Relaxed structures from a DFT study of the Cu vacancy on Al-terminated C2/m CuAl(11-1)

They can include metastable forms and reference structures, such as a clean host or a free molecule. Learned potentials proposed many of the starting structures, and made any amorphous part.

A slab (Al42Cu35), relaxed in r2SCAN with the first 30 atoms held:
77
Lattice="11.3421 6.1904 0 -7.6274 6.1904 0 0 0 23" pbc="T T F"
Al -3.763 5.586 6.5
Al 2.561 5.586 6.5
Al 8.884 5.586 6.5
Cu -1.63 4.09 6.608
Cu 4.694 4.09 6.608
Cu 3.389 10.28 6.608
Al 0.588 2.634 6.767
Al -0.717 8.824 6.767
Al 5.607 8.824 6.767
Al 3.333 2.197 7.592
Al 2.029 8.388 7.592
Al 8.352 8.388 7.592
Cu -0.773 0.741 7.75
Cu -2.077 6.932 7.75
Cu 4.246 6.932 7.75
Al -6.267 5.436 7.858
Al 0.056 5.436 7.858
Al 6.38 5.436 7.858
Cu 1.307 1.61 8.928
Cu -0.726 3.126 8.866
Cu 5.598 3.126 8.866
Al -2.507 4.706 8.928
Al 3.816 4.706 8.928
Cu 0.003 7.801 8.928
Cu 6.326 7.801 8.928
Cu 4.293 9.316 8.866
Al 2.512 10.896 8.928
Cu -4.288 6.285 8.989
Cu 2.035 6.285 8.989
Cu 8.358 6.285 8.989
Al 1.241 3.953 9.999
Al -0.055 10.145 10.002
Al 6.275 10.145 9.985
Cu -2.971 2.494 10.138
Cu 3.342 2.502 10.164
Al 4.292 7.196 10.239
Cu 2.041 8.698 10.164
Al -0.683 0.985 10.267
Al -2.025 7.203 10.259
Al -5.582 6.736 11.127
Al 0.741 6.729 11.131
Al 7.05 6.729 11.123
Cu -3.408 5.232 11.212
Cu 2.917 5.209 11.222
Al -1.232 3.802 11.308
Al 5.115 3.801 11.294
Cu 9.258 5.21 11.251
Al 3.82 10.024 11.277
Cu 9.298 7.594 12.223
Cu -3.35 7.615 12.3
Cu 2.978 7.609 12.255
Cu -1.32 6.129 12.386
Cu 4.981 6.117 12.367
Cu 3.705 12.339 12.5
Al -3.712 3.085 12.628
Cu 0.688 4.625 12.625
Cu -5.598 4.655 12.623
Cu 7.034 4.653 12.62
Al 2.566 3.061 12.687
Al 1.313 9.307 12.732
Al -1.157 8.511 13.379
Al 5.172 8.491 13.367
Al 0.043 2.299 13.454
Cu 0.815 7.022 13.691
Cu 7.12 6.994 13.675
Cu 4.695 3.992 13.816
Al -3.462 5.493 13.778
Al 2.756 5.514 13.798
Al 9.183 5.597 13.847
Cu 3.431 10.187 13.77
Cu -1.556 4.041 13.91
Al -5.672 6.809 13.97
Al -2.348 1.942 14.793
Al 2.902 8 14.813
Al 5.089 6.263 14.903
Al -3.394 8.004 14.903
Al -1.18 6.319 14.965

A slab (Al42Cu35), relaxed in r2SCAN with the first 30 atoms held:
77
Lattice="11.3421 6.1904 0 -7.6274 6.1904 0 0 0 23" pbc="T T F"
Al -3.763 5.586 6.5
Al 2.561 5.586 6.5
Al 8.884 5.586 6.5
Cu -1.63 4.09 6.608
Cu 4.694 4.09 6.608
Cu 3.389 10.28 6.608
Al 0.588 2.634 6.767
Al -0.717 8.824 6.767
Al 5.607 8.824 6.767
Al 3.333 2.197 7.592
Al 2.029 8.388 7.592
Al 8.352 8.388 7.592
Cu -0.773 0.741 7.75
Cu -2.077 6.932 7.75
Cu 4.246 6.932 7.75
Al -6.267 5.436 7.858
Al 0.056 5.436 7.858
Al 6.38 5.436 7.858
Cu 1.307 1.61 8.928
Cu -0.726 3.126 8.866
Cu 5.598 3.126 8.866
Al -2.507 4.706 8.928
Al 3.816 4.706 8.928
Cu 0.003 7.801 8.928
Cu 6.326 7.801 8.928
Cu 4.293 9.316 8.866
Al 2.512 10.896 8.928
Cu -4.288 6.285 8.989
Cu 2.035 6.285 8.989
Cu 8.358 6.285 8.989
Al 1.252 3.951 9.993
Al 6.272 10.148 10.002
Al -0.062 10.151 10.009
Cu 3.354 2.503 10.14
Al -0.729 1.007 10.242
Cu -2.981 2.501 10.163
Al 4.315 7.19 10.237
Cu 2.029 8.69 10.165
Al -1.999 7.18 10.256
Al 0.728 6.726 11.12
Al 7.069 6.74 11.14
Al -5.585 6.751 11.127
Cu -3.385 5.231 11.247
Cu 2.916 5.233 11.22
Cu 9.247 5.211 11.239
Al -1.222 3.83 11.281
Al 5.112 3.797 11.318
Al 3.819 9.977 11.294
Cu -3.325 7.631 12.234
Cu 3.016 7.626 12.239
Cu 9.313 7.616 12.281
Cu 5.001 6.139 12.386
Cu 3.695 12.288 12.35
Cu -1.322 6.157 12.495
Al 2.62 3.104 12.637
Cu 0.7 4.627 12.616
Cu -5.597 4.655 12.62
Cu 7.019 4.652 12.645
Al -3.686 3.123 12.704
Al 1.273 9.253 12.715
Al 0.158 2.26 13.264
Al 5.178 8.522 13.398
Al -1.197 8.456 13.514
Cu 0.823 6.983 13.62
Cu -5.531 7.021 13.686
Cu 7.167 7.053 13.711
Al 2.789 5.519 13.806
Al 9.093 5.515 13.814
Al -3.524 5.637 13.807
Cu 3.415 10.209 13.822
Cu 4.757 4.04 13.869
Al -1.317 4.28 14.142
Al 2.888 8.003 14.795
Al -3.642 8.155 14.804
Al 0.087 0.091 14.913
Al -2.086 1.815 14.853
Al 5.135 6.313 14.928

A slab (Al42Cu35), relaxed in r2SCAN with the first 30 atoms held:
77
Lattice="11.3421 6.1904 0 -7.6274 6.1904 0 0 0 23" pbc="T T F"
Al -3.763 5.586 6.5
Al 2.561 5.586 6.5
Al 8.884 5.586 6.5
Cu -1.63 4.09 6.608
Cu 4.694 4.09 6.608
Cu 3.389 10.28 6.608
Al 0.588 2.634 6.767
Al -0.717 8.824 6.767
Al 5.607 8.824 6.767
Al 3.333 2.197 7.592
Al 2.029 8.388 7.592
Al 8.352 8.388 7.592
Cu -0.773 0.741 7.75
Cu -2.077 6.932 7.75
Cu 4.246 6.932 7.75
Al -6.267 5.436 7.858
Al 0.056 5.436 7.858
Al 6.38 5.436 7.858
Cu 1.307 1.61 8.928
Cu -0.726 3.126 8.866
Cu 5.598 3.126 8.866
Al -2.507 4.706 8.928
Al 3.816 4.706 8.928
Cu 0.003 7.801 8.928
Cu 6.326 7.801 8.928
Cu 4.293 9.316 8.866
Al 2.512 10.896 8.928
Cu -4.288 6.285 8.989
Cu 2.035 6.285 8.989
Cu 8.358 6.285 8.989
Al 1.254 3.953 9.969
Al -0.035 10.148 9.994
Al 6.278 10.134 10.011
Cu 3.358 2.478 10.136
Cu -2.968 2.479 10.16
Al 4.297 7.205 10.245
Cu 2.061 8.688 10.154
Al -0.729 1.015 10.308
Al -2.007 7.185 10.258
Al -5.596 6.733 11.114
Al 7.071 6.741 11.128
Al 0.736 6.795 11.125
Cu -3.397 5.242 11.209
Cu 2.936 5.218 11.223
Al -1.249 3.799 11.293
Al 5.126 3.79 11.262
Cu 9.25 5.255 11.267
Al 3.801 10.034 11.293
Cu -3.348 7.613 12.27
Cu 2.96 7.57 12.275
Cu 0.743 4.647 12.42
Cu -1.299 6.13 12.419
Cu 4.985 6.103 12.351
Cu 9.33 7.671 12.419
Cu 3.701 12.355 12.519
Al 2.582 3.056 12.607
Cu 7.031 4.63 12.605
Cu -5.608 4.667 12.612
Al -3.713 3.098 12.686
Al 1.321 9.296 12.733
Al -1.155 8.479 13.35
Al 5.177 8.488 13.34
Al 0.077 2.344 13.425
Cu 7.131 6.979 13.609
Cu 0.792 6.965 13.726
Cu -1.598 4.02 13.835
Cu 4.727 3.975 13.759
Al -3.485 5.512 13.757
Al 9.162 5.609 13.833
Cu 3.424 10.2 13.778
Al 2.8 5.49 13.854
Al -5.68 6.841 13.958
Al 2.951 8.015 14.808
Al 5.164 6.244 14.901
Al -3.431 8.03 14.886
Al 0.522 4.615 14.976
Al -1.337 6.374 15.106

A slab (Al42Cu35), relaxed in r2SCAN with the first 30 atoms held:
77
Lattice="11.3421 6.1904 0 -7.6274 6.1904 0 0 0 23" pbc="T T F"
Al -3.763 5.586 6.5
Al 2.561 5.586 6.5
Al 8.884 5.586 6.5
Cu -1.63 4.09 6.608
Cu 4.694 4.09 6.608
Cu 3.389 10.28 6.608
Al 0.588 2.634 6.767
Al -0.717 8.824 6.767
Al 5.607 8.824 6.767
Al 3.333 2.197 7.592
Al 2.029 8.388 7.592
Al 8.352 8.388 7.592
Cu -0.773 0.741 7.75
Cu -2.077 6.932 7.75
Cu 4.246 6.932 7.75
Al -6.267 5.436 7.858
Al 0.056 5.436 7.858
Al 6.38 5.436 7.858
Cu 1.307 1.61 8.928
Cu -0.726 3.126 8.866
Cu 5.598 3.126 8.866
Al -2.507 4.706 8.928
Al 3.816 4.706 8.928
Cu 0.003 7.801 8.928
Cu 6.326 7.801 8.928
Cu 4.293 9.316 8.866
Al 2.512 10.896 8.928
Cu -4.288 6.285 8.989
Cu 2.035 6.285 8.989
Cu 8.358 6.285 8.989
Al 1.234 3.959 9.999
Al 6.277 10.144 9.997
Al -0.043 10.154 9.988
Cu -2.97 2.499 10.136
Cu 3.335 2.507 10.153
Al 4.293 7.193 10.234
Cu 2.039 8.693 10.167
Al -0.69 0.982 10.261
Al -1.988 7.176 10.252
Al -5.596 6.714 11.103
Al 7.056 6.738 11.119
Cu -3.387 5.233 11.228
Cu 2.92 5.202 11.236
Al 0.734 6.736 11.167
Al -1.236 3.795 11.334
Al 5.129 3.816 11.275
Cu 9.261 5.221 11.255
Al 3.823 10.009 11.273
Cu -3.315 7.632 12.212
Cu 9.291 7.598 12.215
Cu 2.98 7.615 12.255
Cu 4.99 6.138 12.356
Cu -1.338 6.127 12.477
Cu 3.708 12.293 12.477
Cu -5.589 4.635 12.6
Cu 0.687 4.614 12.617
Cu 7.045 4.666 12.619
Al -3.678 3.12 12.682
Al 2.582 3.067 12.696
Al 1.31 9.297 12.739
Al 0.1 2.204 13.332
Al -1.176 8.524 13.357
Al 5.18 8.509 13.356
Cu -5.502 6.987 13.582
Cu 7.13 7.008 13.679
Cu 4.712 4.055 13.781
Al 2.744 5.532 13.793
Al -3.522 5.566 13.796
Al 9.195 5.592 13.835
Cu 0.766 7.01 13.752
Cu 3.432 10.18 13.764
Al -1.212 4.271 14.35
Al -2.296 1.919 14.758
Al 2.889 8.003 14.81
Al -3.513 8.08 14.771
Al 5.076 6.296 14.894
Al -1.278 6.671 15.272

A slab (Al42Cu35), relaxed in r2SCAN with the first 30 atoms held:
77
Lattice="11.3421 6.1904 0 -7.6274 6.1904 0 0 0 23" pbc="T T F"
Al -3.763 5.586 6.5
Al 2.561 5.586 6.5
Al 8.884 5.586 6.5
Cu -1.63 4.09 6.608
Cu 4.694 4.09 6.608
Cu 3.389 10.28 6.608
Al 0.588 2.634 6.767
Al -0.717 8.824 6.767
Al 5.607 8.824 6.767
Al 3.333 2.197 7.592
Al 2.029 8.388 7.592
Al 8.352 8.388 7.592
Cu -0.773 0.741 7.75
Cu -2.077 6.932 7.75
Cu 4.246 6.932 7.75
Al -6.267 5.436 7.858
Al 0.056 5.436 7.858
Al 6.38 5.436 7.858
Cu 1.307 1.61 8.928
Cu -0.726 3.126 8.866
Cu 5.598 3.126 8.866
Al -2.507 4.706 8.928
Al 3.816 4.706 8.928
Cu 0.003 7.801 8.928
Cu 6.326 7.801 8.928
Cu 4.293 9.316 8.866
Al 2.512 10.896 8.928
Cu -4.288 6.285 8.989
Cu 2.035 6.285 8.989
Cu 8.358 6.285 8.989
Al 1.242 3.956 9.991
Al -0.06 10.145 9.999
Al 6.265 10.145 10
Al -0.71 0.995 10.238
Cu -2.974 2.504 10.159
Cu 3.343 2.499 10.158
Al -2.017 7.191 10.248
Al 4.302 7.193 10.241
Cu 2.033 8.696 10.161
Al -5.584 6.738 11.141
Al 0.723 6.746 11.132
Al 7.055 6.732 11.13
Cu -3.387 5.188 11.25
Cu 2.928 5.205 11.217
Cu 9.247 5.209 11.232
Al 5.111 3.802 11.296
Al 3.803 9.992 11.3
Al -1.233 3.807 11.354
Cu 2.97 7.581 12.249
Cu 9.315 7.602 12.247
Cu -3.335 7.597 12.261
Cu -1.328 6.122 12.406
Cu 4.992 6.131 12.374
Cu 3.693 12.312 12.38
Cu 0.731 4.652 12.545
Cu -5.612 4.632 12.617
Cu 7.023 4.644 12.619
Al -3.719 3.07 12.683
Al 2.602 3.082 12.689
Al 1.312 9.276 12.711
Al 0.097 2.36 13.322
Al -1.164 8.522 13.373
Al 5.145 8.497 13.37
Cu -5.521 6.996 13.688
Cu 0.791 6.989 13.708
Cu 7.126 7.01 13.7
Cu 4.714 4.028 13.826
Al -3.486 5.485 13.813
Al 2.757 5.514 13.812
Al 9.091 5.513 13.821
Cu 3.443 10.238 13.848
Al -2.154 1.848 14.751
Al -3.478 8.008 14.805
Al 2.88 8.014 14.806
Al 0.039 0.214 14.924
Al 5.091 6.299 14.931
Al -1.255 6.358 14.924

A slab (Al42Cu35), relaxed in r2SCAN with the first 30 atoms held:
77
Lattice="11.3421 6.1904 0 -7.6274 6.1904 0 0 0 23" pbc="T T F"
Al -3.763 5.586 6.5
Al 2.561 5.586 6.5
Al 8.884 5.586 6.5
Cu -1.63 4.09 6.608
Cu 4.694 4.09 6.608
Cu 3.389 10.28 6.608
Al 0.588 2.634 6.767
Al -0.717 8.824 6.767
Al 5.607 8.824 6.767
Al 3.333 2.197 7.592
Al 2.029 8.388 7.592
Al 8.352 8.388 7.592
Cu -0.773 0.741 7.75
Cu -2.077 6.932 7.75
Cu 4.246 6.932 7.75
Al -6.267 5.436 7.858
Al 0.056 5.436 7.858
Al 6.38 5.436 7.858
Cu 1.307 1.61 8.928
Cu -0.726 3.126 8.866
Cu 5.598 3.126 8.866
Al -2.507 4.706 8.928
Al 3.816 4.706 8.928
Cu 0.003 7.801 8.928
Cu 6.326 7.801 8.928
Cu 4.293 9.316 8.866
Al 2.512 10.896 8.928
Cu -4.288 6.285 8.989
Cu 2.035 6.285 8.989
Cu 8.358 6.285 8.989
Al 1.249 3.948 9.995
Al -0.041 10.137 9.996
Al 6.272 10.136 10.024
Cu 3.35 2.488 10.133
Cu -2.976 2.5 10.186
Al 4.296 7.202 10.234
Cu 2.046 8.686 10.153
Al -0.757 1.029 10.272
Al -1.992 7.175 10.252
Al -5.583 6.724 11.117
Al 7.064 6.742 11.122
Cu -3.396 5.226 11.221
Cu 2.922 5.23 11.209
Cu 9.229 5.241 11.248
Al 0.743 6.771 11.163
Al -1.22 3.791 11.313
Al 5.114 3.805 11.268
Al 3.813 9.99 11.285
Cu -3.304 7.616 12.238
Cu 4.986 6.121 12.341
Cu 3.012 7.635 12.277
Cu 3.691 12.296 12.338
Cu -1.315 6.096 12.441
Cu 9.342 7.659 12.416
Al 2.614 3.085 12.622
Cu 0.714 4.61 12.586
Cu 7.031 4.648 12.618
Al -3.694 3.116 12.727
Cu -5.629 4.653 12.671
Al 1.291 9.283 12.676
Al -1.137 8.477 13.333
Al 0.201 2.165 13.44
Al 5.197 8.479 13.42
Cu 7.15 6.974 13.614
Cu 0.803 6.969 13.723
Cu -5.391 7.058 13.659
Cu 4.756 4.01 13.775
Al 2.794 5.498 13.779
Al -3.498 5.552 13.792
Al 9.198 5.601 13.842
Cu 3.361 10.072 13.791
Al -1.374 4.054 14.15
Al -7.026 5.809 14.799
Al 2.892 7.913 14.845
Al -3.39 8.053 14.81
Al 5.161 6.225 14.892
Al -1.21 6.483 15.175

A slab (Al42Cu35), relaxed in r2SCAN with the first 30 atoms held:
77
Lattice="11.3421 6.1904 0 -7.6274 6.1904 0 0 0 23" pbc="T T F"
Al -3.763 5.586 6.5
Al 2.561 5.586 6.5
Al 8.884 5.586 6.5
Cu -1.63 4.09 6.608
Cu 4.694 4.09 6.608
Cu 3.389 10.28 6.608
Al 0.588 2.634 6.767
Al -0.717 8.824 6.767
Al 5.607 8.824 6.767
Al 3.333 2.197 7.592
Al 2.029 8.388 7.592
Al 8.352 8.388 7.592
Cu -0.773 0.741 7.75
Cu -2.077 6.932 7.75
Cu 4.246 6.932 7.75
Al -6.267 5.436 7.858
Al 0.056 5.436 7.858
Al 6.38 5.436 7.858
Cu 1.307 1.61 8.928
Cu -0.726 3.126 8.866
Cu 5.598 3.126 8.866
Al -2.507 4.706 8.928
Al 3.816 4.706 8.928
Cu 0.003 7.801 8.928
Cu 6.326 7.801 8.928
Cu 4.293 9.316 8.866
Al 2.512 10.896 8.928
Cu -4.288 6.285 8.989
Cu 2.035 6.285 8.989
Cu 8.358 6.285 8.989
Al 1.254 3.965 9.946
Al 6.287 10.135 10.016
Al -0.041 10.151 9.998
Cu 3.386 2.444 10.091
Cu -2.96 2.481 10.156
Al 4.288 7.218 10.244
Cu 2.056 8.705 10.163
Al -0.722 1 10.293
Al -2.003 7.177 10.277
Al -5.589 6.693 11.095
Al 7.049 6.721 11.116
Al 0.715 6.807 11.129
Cu -3.376 5.228 11.244
Cu 2.91 5.272 11.205
Al 5.115 3.789 11.264
Cu 9.259 5.249 11.269
Al 3.812 10.047 11.299
Al -1.258 3.787 11.359
Al 2.544 3.06 12.341
Cu 4.953 6.091 12.35
Cu -3.343 7.62 12.307
Cu 2.949 7.593 12.277
Cu 0.726 4.665 12.42
Cu 9.314 7.633 12.37
Cu -1.3 6.109 12.468
Cu 3.713 12.37 12.541
Al -3.725 3.081 12.644
Cu 7.013 4.644 12.622
Cu -5.602 4.661 12.664
Al 1.295 9.301 12.752
Al 5.165 8.478 13.344
Al -0.017 2.413 13.43
Al -1.187 8.499 13.378
Cu 7.133 6.994 13.597
Cu 4.627 3.939 13.741
Cu 0.76 6.968 13.723
Al -3.385 5.487 13.781
Al 9.162 5.619 13.835
Cu 3.403 10.182 13.783
Al 2.735 5.458 13.873
Al -5.624 6.896 13.878
Cu 2.06 3.068 14.734
Al 2.937 7.975 14.812
Al 5.162 6.21 14.858
Al 0.343 4.709 15.03
Al -3.453 8.026 14.987
Al -1.359 6.516 15.194

A slab (Al42Cu35), relaxed in r2SCAN with the first 30 atoms held:
77
Lattice="11.3421 6.1904 0 -7.6274 6.1904 0 0 0 23" pbc="T T F"
Al -3.763 5.586 6.5
Al 2.561 5.586 6.5
Al 8.884 5.586 6.5
Cu -1.63 4.09 6.608
Cu 4.694 4.09 6.608
Cu 3.389 10.28 6.608
Al 0.588 2.634 6.767
Al -0.717 8.824 6.767
Al 5.607 8.824 6.767
Al 3.333 2.197 7.592
Al 2.029 8.388 7.592
Al 8.352 8.388 7.592
Cu -0.773 0.741 7.75
Cu -2.077 6.932 7.75
Cu 4.246 6.932 7.75
Al -6.267 5.436 7.858
Al 0.056 5.436 7.858
Al 6.38 5.436 7.858
Cu 1.307 1.61 8.928
Cu -0.726 3.126 8.866
Cu 5.598 3.126 8.866
Al -2.507 4.706 8.928
Al 3.816 4.706 8.928
Cu 0.003 7.801 8.928
Cu 6.326 7.801 8.928
Cu 4.293 9.316 8.866
Al 2.512 10.896 8.928
Cu -4.288 6.285 8.989
Cu 2.035 6.285 8.989
Cu 8.358 6.285 8.989
Al 1.241 3.957 10.001
Al -0.044 10.149 9.977
Al 6.27 10.161 9.963
Cu -2.937 2.458 10.095
Cu 2.045 8.699 10.146
Cu 3.344 2.499 10.175
Al -0.7 0.997 10.273
Al -2.027 7.209 10.264
Al 4.31 7.189 10.262
Al 0.694 6.746 11.122
Al 7.041 6.678 11.081
Cu -3.406 5.243 11.241
Cu 2.94 5.217 11.236
Cu 9.238 5.248 11.232
Al -5.598 6.72 11.156
Al -1.25 3.822 11.343
Al 5.117 3.852 11.268
Al 3.8 9.991 11.332
Cu 2.926 7.584 12.225
Cu -3.383 7.583 12.288
Cu 9.282 7.606 12.306
Al 7.521 9.218 12.332
Cu -1.362 6.097 12.447
Cu 3.696 12.3 12.42
Cu 0.738 4.67 12.526
Cu 4.991 6.17 12.487
Cu 7.023 4.673 12.634
Al 1.29 9.305 12.63
Al 2.593 3.122 12.742
Cu -5.638 4.6 12.719
Al 0.074 2.377 13.272
Al -1.187 8.53 13.303
Al 4.925 8.464 13.5
Cu -5.55 7.011 13.71
Cu 0.741 6.991 13.682
Cu 4.692 4.02 13.761
Al 9.134 5.526 13.82
Al 2.818 5.618 13.84
Al -3.496 5.396 13.865
Al 6.942 6.877 13.936
Cu 3.447 10.309 14.007
Cu 6.98 9.328 14.626
Al -2.201 2.005 14.839
Al -3.502 8.014 14.813
Al 2.535 8.188 14.819
Al -1.3 6.45 14.95
Al -0.018 0.353 14.991
